Relaxed structures from a DFT study of Ga2O3 (C2/m); β-gallia-type structure, axes b < c < a, β = 104°, in tension along [001]

They can include metastable forms, forms that only their symmetry keeps from distorting, and reference structures, such as a clean host or a free molecule. Many lattices were held, and may come from another functional.

The crystal (Ga2O3), relaxed in r2SCAN with its tensile strain held at 1% and its other strains free:
{"group": "C2/m", "cell": {"a": 12.211, "b": 3.045, "c": 5.876, "beta": 104.18}, "sites": [["Ga", "4i", 0.0925, 0, 0.7962], ["Ga", "4i", 0.1581, 0.5, 0.3146], ["O", "4i", 0.005, 0.5, 0.7448], ["O", "4i", 0.165, 0, 0.1105], ["O", "4i", 0.173, 0, 0.5625]]}

The crystal (Ga2O3), relaxed in r2SCAN with its tensile strain held at 2.5% and its other strains free:
{"group": "C2/m", "cell": {"a": 12.115, "b": 3.046, "c": 5.963, "beta": 104.61}, "sites": [["Ga", "4i", 0.0948, 0, 0.2985], ["Ga", "4i", 0.1578, 0.5, 0.8153], ["O", "4i", 0.0064, 0.5, 0.2462], ["O", "4i", 0.1655, 0, 0.6123], ["O", "4i", 0.1725, 0, 0.0618]]}

The crystal (Ga2O3), relaxed in r2SCAN with its tensile strain held at 5% and its other strains free:
{"group": "C2/m", "cell": {"a": 11.929, "b": 3.046, "c": 6.109, "beta": 105.43}, "sites": [["Ga", "4i", 0.1, 0, 0.803], ["Ga", "4i", 0.1567, 0.5, 0.3165], ["O", "4i", 0.0097, 0.5, 0.7503], ["O", "4i", 0.1679, 0, 0.1158], ["O", "4i", 0.1713, 0, 0.5598]]}

The crystal (Ga2O3), relaxed in r2SCAN with its tensile strain held at 10% and its other strains free:
{"group": "C2/m", "cell": {"a": 11.041, "b": 3.002, "c": 6.4, "beta": 105.93}, "sites": [["Ga", "4i", 0.1274, 0, 0.3243], ["Ga", "4i", 0.151, 0.5, 0.8312], ["O", "4i", 0.024, 0.5, 0.2866], ["O", "4i", 0.1601, 0, 0.0396], ["O", "4i", 0.1961, 0, 0.6356]]}

The crystal (Ga2O3), relaxed in r2SCAN with its tensile strain held at 6.25% and its other strains free:
{"group": "C2/m", "cell": {"a": 11.824, "b": 3.044, "c": 6.181, "beta": 105.74}, "sites": [["Ga", "4i", 0.1028, 0, 0.8053], ["Ga", "4i", 0.1564, 0.5, 0.317], ["O", "4i", 0.0113, 0.5, 0.7535], ["O", "4i", 0.1699, 0, 0.1173], ["O", "4i", 0.1703, 0, 0.558]]}

The crystal (Ga2O3), relaxed in r2SCAN with its tensile strain held at 8.75% and its other strains free:
{"group": "C2/m", "cell": {"a": 11.35, "b": 3.025, "c": 6.327, "beta": 106.07}, "sites": [["Ga", "4i", 0.1168, 0, 0.3175], ["Ga", "4i", 0.154, 0.5, 0.8243], ["O", "4i", 0.019, 0.5, 0.2737], ["O", "4i", 0.1644, 0, 0.047], ["O", "4i", 0.185, 0, 0.6282]]}

The crystal (Ga2O3), relaxed in r2SCAN with its tensile strain held at 8.43% and its other strains free:
{"group": "C2/m", "cell": {"a": 11.453, "b": 3.031, "c": 6.308, "beta": 106.05}, "sites": [["Ga", "4i", 0.1137, 0, 0.8153], ["Ga", "4i", 0.1546, 0.5, 0.3228], ["O", "4i", 0.0174, 0.5, 0.7691], ["O", "4i", 0.1658, 0, 0.5497], ["O", "4i", 0.1812, 0, 0.1258]]}

The crystal (Ga2O3), relaxed in r2SCAN with its tensile strain held at 8.12% and its other strains free:
{"group": "C2/m", "cell": {"a": 11.562, "b": 3.037, "c": 6.29, "beta": 106.1}, "sites": [["Ga", "4i", 0.1101, 0, 0.312], ["Ga", "4i", 0.1554, 0.5, 0.8202], ["O", "4i", 0.0155, 0.5, 0.264], ["O", "4i", 0.1673, 0, 0.0526], ["O", "4i", 0.1773, 0, 0.6228]]}

The crystal (Ga2O3), relaxed in r2SCAN with its tensile strain held at 7.78% and its other strains free:
{"group": "C2/m", "cell": {"a": 11.628, "b": 3.039, "c": 6.27, "beta": 106.07}, "sites": [["Ga", "4i", 0.1083, 0, 0.8103], ["Ga", "4i", 0.1557, 0.5, 0.319], ["O", "4i", 0.0144, 0.5, 0.761], ["O", "4i", 0.1682, 0, 0.5542], ["O", "4i", 0.1752, 0, 0.1212]]}

The crystal (Ga2O3), relaxed in r2SCAN with its tensile strain held at 7.5% and its other strains free:
{"group": "C2/m", "cell": {"a": 11.675, "b": 3.041, "c": 6.254, "beta": 106.0}, "sites": [["Ga", "4i", 0.1068, 0, 0.8091], ["Ga", "4i", 0.156, 0.5, 0.3184], ["O", "4i", 0.0136, 0.5, 0.7592], ["O", "4i", 0.1687, 0, 0.5553], ["O", "4i", 0.1738, 0, 0.1202]]}

The crystal (Ga2O3), relaxed in PBEsol with its tensile strain held at 1% and its other strains free:
{"group": "C2/m", "cell": {"a": 12.223, "b": 3.052, "c": 5.874, "beta": 104.04}, "sites": [["Ga", "4i", 0.0924, 0, 0.297], ["Ga", "4i", 0.1583, 0.5, 0.8148], ["O", "4i", 0.0049, 0.5, 0.2451], ["O", "4i", 0.166, 0, 0.6111], ["O", "4i", 0.1729, 0, 0.0619]]}

The crystal (Ga2O3), relaxed in PBEsol with its tensile strain held at 2.5% and its other strains free:
{"group": "C2/m", "cell": {"a": 12.122, "b": 3.052, "c": 5.961, "beta": 104.55}, "sites": [["Ga", "4i", 0.0952, 0, 0.7994], ["Ga", "4i", 0.1577, 0.5, 0.3155], ["O", "4i", 0.0067, 0.5, 0.7469], ["O", "4i", 0.1669, 0, 0.1132], ["O", "4i", 0.1722, 0, 0.5608]]}

The crystal (Ga2O3), relaxed in PBEsol with its tensile strain held at 5% and its other strains free:
{"group": "C2/m", "cell": {"a": 11.919, "b": 3.051, "c": 6.107, "beta": 105.31}, "sites": [["Ga", "4i", 0.1006, 0, 0.8042], ["Ga", "4i", 0.1568, 0.5, 0.3166], ["O", "4i", 0.0099, 0.5, 0.7521], ["O", "4i", 0.17, 0, 0.1168], ["O", "4i", 0.1708, 0, 0.5583]]}

The crystal (Ga2O3), relaxed in PBEsol with its tensile strain held at 7.5% and its other strains free:
{"group": "C2/m", "cell": {"a": 11.576, "b": 3.042, "c": 6.252, "beta": 105.87}, "sites": [["Ga", "4i", 0.1105, 0, 0.8129], ["Ga", "4i", 0.1553, 0.5, 0.3208], ["O", "4i", 0.0156, 0.5, 0.7657], ["O", "4i", 0.167, 0, 0.5512], ["O", "4i", 0.1794, 0, 0.1243]]}

The crystal (Ga2O3), relaxed in PBEsol with its tensile strain held at 6.25% and its other strains free:
{"group": "C2/m", "cell": {"a": 11.788, "b": 3.049, "c": 6.179, "beta": 105.65}, "sites": [["Ga", "4i", 0.1043, 0, 0.8073], ["Ga", "4i", 0.1563, 0.5, 0.3177], ["O", "4i", 0.0121, 0.5, 0.7567], ["O", "4i", 0.1695, 0, 0.5559], ["O", "4i", 0.173, 0, 0.1194]]}

The crystal (Ga2O3), relaxed in PBEsol with its tensile strain held at 10% and its other strains free:
{"group": "C2/m", "cell": {"a": 11.039, "b": 3.007, "c": 6.397, "beta": 105.84}, "sites": [["Ga", "4i", 0.1278, 0, 0.8251], ["Ga", "4i", 0.1509, 0.5, 0.3315], ["O", "4i", 0.0241, 0.5, 0.7885], ["O", "4i", 0.1596, 0, 0.5388], ["O", "4i", 0.1977, 0, 0.1367]]}

The crystal (Ga2O3), relaxed in PBEsol with its tensile strain held at 8.75% and its other strains free:
{"group": "C2/m", "cell": {"a": 11.225, "b": 3.023, "c": 6.325, "beta": 105.85}, "sites": [["Ga", "4i", 0.1215, 0, 0.3212], ["Ga", "4i", 0.1526, 0.5, 0.8271], ["O", "4i", 0.0213, 0.5, 0.2812], ["O", "4i", 0.1621, 0, 0.0427], ["O", "4i", 0.1915, 0, 0.6327]]}

The crystal (Ga2O3), relaxed in PBEsol with its tensile strain held at 8.12% and its other strains free:
{"group": "C2/m", "cell": {"a": 11.402, "b": 3.034, "c": 6.288, "beta": 105.9}, "sites": [["Ga", "4i", 0.1158, 0, 0.3172], ["Ga", "4i", 0.1541, 0.5, 0.8236], ["O", "4i", 0.0185, 0.5, 0.2735], ["O", "4i", 0.1646, 0, 0.0469], ["O", "4i", 0.1853, 0, 0.6284]]}

The crystal (Ga2O3), relaxed in PBEsol with its tensile strain held at 7.81% and its other strains free:
{"group": "C2/m", "cell": {"a": 11.505, "b": 3.039, "c": 6.27, "beta": 105.9}, "sites": [["Ga", "4i", 0.1126, 0, 0.8146], ["Ga", "4i", 0.1549, 0.5, 0.3218], ["O", "4i", 0.0168, 0.5, 0.7689], ["O", "4i", 0.166, 0, 0.5495], ["O", "4i", 0.1818, 0, 0.1258]]}

The crystal (Ga2O3), relaxed in PBEsol with its tensile strain held at 7.06% and its other strains free:
{"group": "C2/m", "cell": {"a": 11.675, "b": 3.046, "c": 6.226, "beta": 105.81}, "sites": [["Ga", "4i", 0.1075, 0, 0.3103], ["Ga", "4i", 0.1558, 0.5, 0.8192], ["O", "4i", 0.0139, 0.5, 0.2613], ["O", "4i", 0.1682, 0, 0.0536], ["O", "4i", 0.1762, 0, 0.6218]]}

The crystal (Ga2O3), relaxed in PBEsol with its tensile strain held at 6.65% and its other strains free:
{"group": "C2/m", "cell": {"a": 11.74, "b": 3.048, "c": 6.202, "beta": 105.74}, "sites": [["Ga", "4i", 0.1056, 0, 0.8086], ["Ga", "4i", 0.1561, 0.5, 0.3182], ["O", "4i", 0.0129, 0.5, 0.7586], ["O", "4i", 0.169, 0, 0.555], ["O", "4i", 0.1743, 0, 0.1203]]}

The crystal (Ga2O3), relaxed in RPBE with its tensile strain held at 1% and its other strains free:
{"group": "C2/m", "cell": {"a": 12.542, "b": 3.112, "c": 5.99, "beta": 104.0}, "sites": [["Ga", "4i", 0.0909, 0, 0.7959], ["Ga", "4i", 0.158, 0.5, 0.3145], ["O", "4i", 0.0051, 0.5, 0.7434], ["O", "4i", 0.1626, 0, 0.1103], ["O", "4i", 0.1738, 0, 0.5651]]}

The crystal (Ga2O3), relaxed in RPBE with its tensile strain held at 2.5% and its other strains free:
{"group": "C2/m", "cell": {"a": 12.447, "b": 3.115, "c": 6.079, "beta": 104.49}, "sites": [["Ga", "4i", 0.0931, 0, 0.7976], ["Ga", "4i", 0.1576, 0.5, 0.3144], ["O", "4i", 0.0064, 0.5, 0.7441], ["O", "4i", 0.1629, 0, 0.1115], ["O", "4i", 0.1735, 0, 0.5647]]}

The crystal (Ga2O3), relaxed in RPBE with its tensile strain held at 5% and its other strains free:
{"group": "C2/m", "cell": {"a": 12.281, "b": 3.119, "c": 6.228, "beta": 105.28}, "sites": [["Ga", "4i", 0.0965, 0, 0.8003], ["Ga", "4i", 0.1573, 0.5, 0.3137], ["O", "4i", 0.0083, 0.5, 0.7461], ["O", "4i", 0.1638, 0, 0.113], ["O", "4i", 0.1729, 0, 0.5641]]}

The crystal (Ga2O3), relaxed in RPBE with its tensile strain held at 7.5% and its other strains free:
{"group": "C2/m", "cell": {"a": 12.116, "b": 3.124, "c": 6.376, "beta": 105.98}, "sites": [["Ga", "4i", 0.0998, 0, 0.3027], ["Ga", "4i", 0.1575, 0.5, 0.8122], ["O", "4i", 0.01, 0.5, 0.2489], ["O", "4i", 0.1653, 0, 0.6137], ["O", "4i", 0.1723, 0, 0.0639]]}

The crystal (Ga2O3), relaxed in RPBE with its tensile strain held at 10% and its other strains free:
{"group": "C2/m", "cell": {"a": 11.946, "b": 3.128, "c": 6.524, "beta": 106.66}, "sites": [["Ga", "4i", 0.1031, 0, 0.8049], ["Ga", "4i", 0.1577, 0.5, 0.3099], ["O", "4i", 0.0115, 0.5, 0.7523], ["O", "4i", 0.1674, 0, 0.1139], ["O", "4i", 0.1716, 0, 0.564]]}

The crystal (Ga2O3), relaxed in RPBE with its tensile strain held at 12.5% and its other strains free:
{"group": "C2/m", "cell": {"a": 11.773, "b": 3.133, "c": 6.672, "beta": 107.28}, "sites": [["Ga", "4i", 0.1065, 0, 0.8066], ["Ga", "4i", 0.1581, 0.5, 0.3067], ["O", "4i", 0.0127, 0.5, 0.7568], ["O", "4i", 0.1702, 0, 0.1135], ["O", "4i", 0.1707, 0, 0.5645]]}

The crystal (Ga2O3), relaxed in RPBE with its tensile strain held at 15% and its other strains free:
{"group": "C2/m", "cell": {"a": 11.611, "b": 3.134, "c": 6.821, "beta": 107.93}, "sites": [["Ga", "4i", 0.1102, 0, 0.8081], ["Ga", "4i", 0.1584, 0.5, 0.3031], ["O", "4i", 0.0139, 0.5, 0.7618], ["O", "4i", 0.1699, 0, 0.5658], ["O", "4i", 0.1737, 0, 0.113]]}

The crystal (Ga2O3), relaxed in RPBE with its tensile strain held at 17.5% and its other strains free:
{"group": "C2/m", "cell": {"a": 11.463, "b": 3.134, "c": 6.969, "beta": 108.57}, "sites": [["Ga", "4i", 0.1139, 0, 0.8098], ["Ga", "4i", 0.1588, 0.5, 0.2993], ["O", "4i", 0.015, 0.5, 0.7673], ["O", "4i", 0.169, 0, 0.5681], ["O", "4i", 0.1777, 0, 0.1127]]}

The crystal (Ga2O3), relaxed in RPBE with its tensile strain held at 18.12% and its other strains free:
{"group": "C2/m", "cell": {"a": 11.419, "b": 3.135, "c": 7.006, "beta": 108.72}, "sites": [["Ga", "4i", 0.1147, 0, 0.3101], ["Ga", "4i", 0.1589, 0.5, 0.798], ["O", "4i", 0.0151, 0.5, 0.2687], ["O", "4i", 0.1688, 0, 0.0686], ["O", "4i", 0.1787, 0, 0.6125]]}

The crystal (Ga2O3), relaxed in RPBE with its tensile strain held at 16.25% and its other strains free:
{"group": "C2/m", "cell": {"a": 11.527, "b": 3.135, "c": 6.895, "beta": 108.26}, "sites": [["Ga", "4i", 0.1122, 0, 0.3091], ["Ga", "4i", 0.1586, 0.5, 0.8012], ["O", "4i", 0.0145, 0.5, 0.2646], ["O", "4i", 0.1694, 0, 0.0668], ["O", "4i", 0.1759, 0, 0.613]]}

The crystal (Ga2O3), relaxed in RPBE with its tensile strain held at 16.88% and its other strains free:
{"group": "C2/m", "cell": {"a": 11.49, "b": 3.134, "c": 6.932, "beta": 108.42}, "sites": [["Ga", "4i", 0.1131, 0, 0.8093], ["Ga", "4i", 0.1587, 0.5, 0.3002], ["O", "4i", 0.0148, 0.5, 0.7662], ["O", "4i", 0.1692, 0, 0.5673], ["O", "4i", 0.1769, 0, 0.1128]]}

The crystal (Ga2O3), relaxed in RPBE with its tensile strain held at 17.19% and its other strains free:
{"group": "C2/m", "cell": {"a": 11.473, "b": 3.135, "c": 6.951, "beta": 108.5}, "sites": [["Ga", "4i", 0.1135, 0, 0.3095], ["Ga", "4i", 0.1587, 0.5, 0.7996], ["O", "4i", 0.0149, 0.5, 0.2666], ["O", "4i", 0.1691, 0, 0.0677], ["O", "4i", 0.1773, 0, 0.6127]]}

The crystal (Ga2O3), relaxed in RPBE with its tensile strain held at 16.57% and its other strains free:
{"group": "C2/m", "cell": {"a": 11.509, "b": 3.134, "c": 6.914, "beta": 108.34}, "sites": [["Ga", "4i", 0.1127, 0, 0.3091], ["Ga", "4i", 0.1586, 0.5, 0.8007], ["O", "4i", 0.0146, 0.5, 0.2654], ["O", "4i", 0.1693, 0, 0.0671], ["O", "4i", 0.1764, 0, 0.6129]]}

The crystal (Ga2O3), relaxed in RPBE with its tensile strain held at 15.62% and its other strains free:
{"group": "C2/m", "cell": {"a": 11.568, "b": 3.135, "c": 6.858, "beta": 108.11}, "sites": [["Ga", "4i", 0.1112, 0, 0.3085], ["Ga", "4i", 0.1585, 0.5, 0.8022], ["O", "4i", 0.0142, 0.5, 0.2632], ["O", "4i", 0.1696, 0, 0.0662], ["O", "4i", 0.1748, 0, 0.613]]}

The crystal (Ga2O3), relaxed in RPBE with its tensile strain held at 15.93% and its other strains free:
{"group": "C2/m", "cell": {"a": 11.549, "b": 3.134, "c": 6.876, "beta": 108.19}, "sites": [["Ga", "4i", 0.1117, 0, 0.8087], ["Ga", "4i", 0.1586, 0.5, 0.3017], ["O", "4i", 0.0144, 0.5, 0.764], ["O", "4i", 0.1695, 0, 0.5665], ["O", "4i", 0.1753, 0, 0.113]]}

The crystal (Ga2O3), relaxed in RPBE with its tensile strain held at 15.31% and its other strains free:
{"group": "C2/m", "cell": {"a": 11.589, "b": 3.135, "c": 6.839, "beta": 108.03}, "sites": [["Ga", "4i", 0.1107, 0, 0.3083], ["Ga", "4i", 0.1585, 0.5, 0.8027], ["O", "4i", 0.0141, 0.5, 0.2625], ["O", "4i", 0.1698, 0, 0.066], ["O", "4i", 0.1743, 0, 0.6131]]}

The crystal (Ga2O3), relaxed in RPBE with its tensile strain held at 13.75% and its other strains free:
{"group": "C2/m", "cell": {"a": 11.693, "b": 3.134, "c": 6.747, "beta": 107.64}, "sites": [["Ga", "4i", 0.1083, 0, 0.3077], ["Ga", "4i", 0.1582, 0.5, 0.8054], ["O", "4i", 0.0134, 0.5, 0.2592], ["O", "4i", 0.1703, 0, 0.0654], ["O", "4i", 0.1718, 0, 0.6137]]}

The crystal (Ga2O3), relaxed in RPBE with its tensile strain held at 14.37% and its other strains free:
{"group": "C2/m", "cell": {"a": 11.648, "b": 3.134, "c": 6.783, "beta": 107.79}, "sites": [["Ga", "4i", 0.1094, 0, 0.808], ["Ga", "4i", 0.1583, 0.5, 0.3043], ["O", "4i", 0.0138, 0.5, 0.7606], ["O", "4i", 0.17, 0, 0.5654], ["O", "4i", 0.173, 0, 0.1136]]}

The crystal (Ga2O3), relaxed in RPBE with its tensile strain held at 14.68% and its other strains free:
{"group": "C2/m", "cell": {"a": 11.627, "b": 3.133, "c": 6.802, "beta": 107.9}, "sites": [["Ga", "4i", 0.11, 0, 0.8082], ["Ga", "4i", 0.1583, 0.5, 0.3041], ["O", "4i", 0.0139, 0.5, 0.7615], ["O", "4i", 0.1699, 0, 0.5656], ["O", "4i", 0.1736, 0, 0.1137]]}

The crystal (Ga2O3), relaxed in RPBE with its tensile strain held at 14.06% and its other strains free:
{"group": "C2/m", "cell": {"a": 11.669, "b": 3.134, "c": 6.765, "beta": 107.72}, "sites": [["Ga", "4i", 0.1089, 0, 0.3077], ["Ga", "4i", 0.1583, 0.5, 0.8048], ["O", "4i", 0.0136, 0.5, 0.2599], ["O", "4i", 0.1701, 0, 0.0652], ["O", "4i", 0.1725, 0, 0.6136]]}

The crystal (Ga2O3), relaxed in RPBE with its tensile strain held at 13.13% and its other strains free:
{"group": "C2/m", "cell": {"a": 11.735, "b": 3.133, "c": 6.71, "beta": 107.48}, "sites": [["Ga", "4i", 0.1074, 0, 0.8072], ["Ga", "4i", 0.1581, 0.5, 0.3062], ["O", "4i", 0.0131, 0.5, 0.7579], ["O", "4i", 0.1705, 0, 0.565], ["O", "4i", 0.171, 0, 0.1138]]}

The crystal (Ga2O3), relaxed in RPBE with its tensile strain held at 13.44% and its other strains free:
{"group": "C2/m", "cell": {"a": 11.71, "b": 3.133, "c": 6.728, "beta": 107.56}, "sites": [["Ga", "4i", 0.108, 0, 0.3073], ["Ga", "4i", 0.1582, 0.5, 0.8057], ["O", "4i", 0.0133, 0.5, 0.2587], ["O", "4i", 0.1703, 0, 0.0649], ["O", "4i", 0.1716, 0, 0.6137]]}

The crystal (Ga2O3), relaxed in RPBE with its tensile strain held at 12.81% and its other strains free:
{"group": "C2/m", "cell": {"a": 11.757, "b": 3.133, "c": 6.691, "beta": 107.39}, "sites": [["Ga", "4i", 0.107, 0, 0.807], ["Ga", "4i", 0.1581, 0.5, 0.3066], ["O", "4i", 0.013, 0.5, 0.7573], ["O", "4i", 0.1706, 0, 0.1138], ["O", "4i", 0.1706, 0, 0.5649]]}

The crystal (Ga2O3), relaxed in RPBE with its tensile strain held at 12.5% and its other strains free:
{"group": "C2/m", "cell": {"a": 11.961, "b": 3.233, "c": 6.672, "beta": 105.41}, "sites": [["Ga", "4i", 0.0798, 0, 0.776], ["Ga", "4i", 0.164, 0.5, 0.2404], ["O", "4i", 0.0093, 0.5, 0.2711], ["O", "4i", 0.1473, 0, 0.0712], ["O", "4i", 0.1823, 0, 0.6128]]}

The crystal (Ga2O3), relaxed in RPBE with its tensile strain held at 8.75% and its other strains free:
{"group": "C2/m", "cell": {"a": 12.031, "b": 3.126, "c": 6.45, "beta": 106.33}, "sites": [["Ga", "4i", 0.1014, 0, 0.8038], ["Ga", "4i", 0.1576, 0.5, 0.3111], ["O", "4i", 0.0108, 0.5, 0.7506], ["O", "4i", 0.1663, 0, 0.1139], ["O", "4i", 0.1719, 0, 0.5639]]}

The crystal (Ga2O3), relaxed in RPBE with its tensile strain held at 11.25% and its other strains free:
{"group": "C2/m", "cell": {"a": 11.858, "b": 3.13, "c": 6.598, "beta": 106.98}, "sites": [["Ga", "4i", 0.1048, 0, 0.306], ["Ga", "4i", 0.1579, 0.5, 0.8085], ["O", "4i", 0.0122, 0.5, 0.2545], ["O", "4i", 0.1688, 0, 0.614], ["O", "4i", 0.1712, 0, 0.0643]]}

The crystal (Ga2O3), relaxed in RPBE with its tensile strain held at 11.87% and its other strains free:
{"group": "C2/m", "cell": {"a": 11.811, "b": 3.131, "c": 6.635, "beta": 107.11}, "sites": [["Ga", "4i", 0.1059, 0, 0.8064], ["Ga", "4i", 0.1579, 0.5, 0.3077], ["O", "4i", 0.0126, 0.5, 0.7557], ["O", "4i", 0.1696, 0, 0.1139], ["O", "4i", 0.1709, 0, 0.5641]]}

The crystal (Ga2O3), relaxed in RPBE with its tensile strain held at 12.18% and its other strains free:
{"group": "C2/m", "cell": {"a": 11.79, "b": 3.131, "c": 6.653, "beta": 107.22}, "sites": [["Ga", "4i", 0.1064, 0, 0.3069], ["Ga", "4i", 0.1579, 0.5, 0.8077], ["O", "4i", 0.0128, 0.5, 0.2564], ["O", "4i", 0.1702, 0, 0.6142], ["O", "4i", 0.1707, 0, 0.0643]]}

The crystal (Ga2O3), relaxed in RPBE with its tensile strain held at 11.87% and its other strains free:
{"group": "C2/m", "cell": {"a": 11.978, "b": 3.228, "c": 6.635, "beta": 105.61}, "sites": [["Ga", "4i", 0.0816, 0, 0.7778], ["Ga", "4i", 0.1636, 0.5, 0.2472], ["O", "4i", 0.0075, 0.5, 0.2698], ["O", "4i", 0.1487, 0, 0.0752], ["O", "4i", 0.1815, 0, 0.608]]}

The crystal (Ga2O3), relaxed in RPBE with its tensile strain held at 11.56% and its other strains free:
{"group": "C2/m", "cell": {"a": 11.877, "b": 3.138, "c": 6.617, "beta": 107.11}, "sites": [["Ga", "4i", 0.1033, 0, 0.3032], ["Ga", "4i", 0.1583, 0.5, 0.804], ["O", "4i", 0.0109, 0.5, 0.2522], ["O", "4i", 0.1669, 0, 0.6111], ["O", "4i", 0.1721, 0, 0.0676]]}
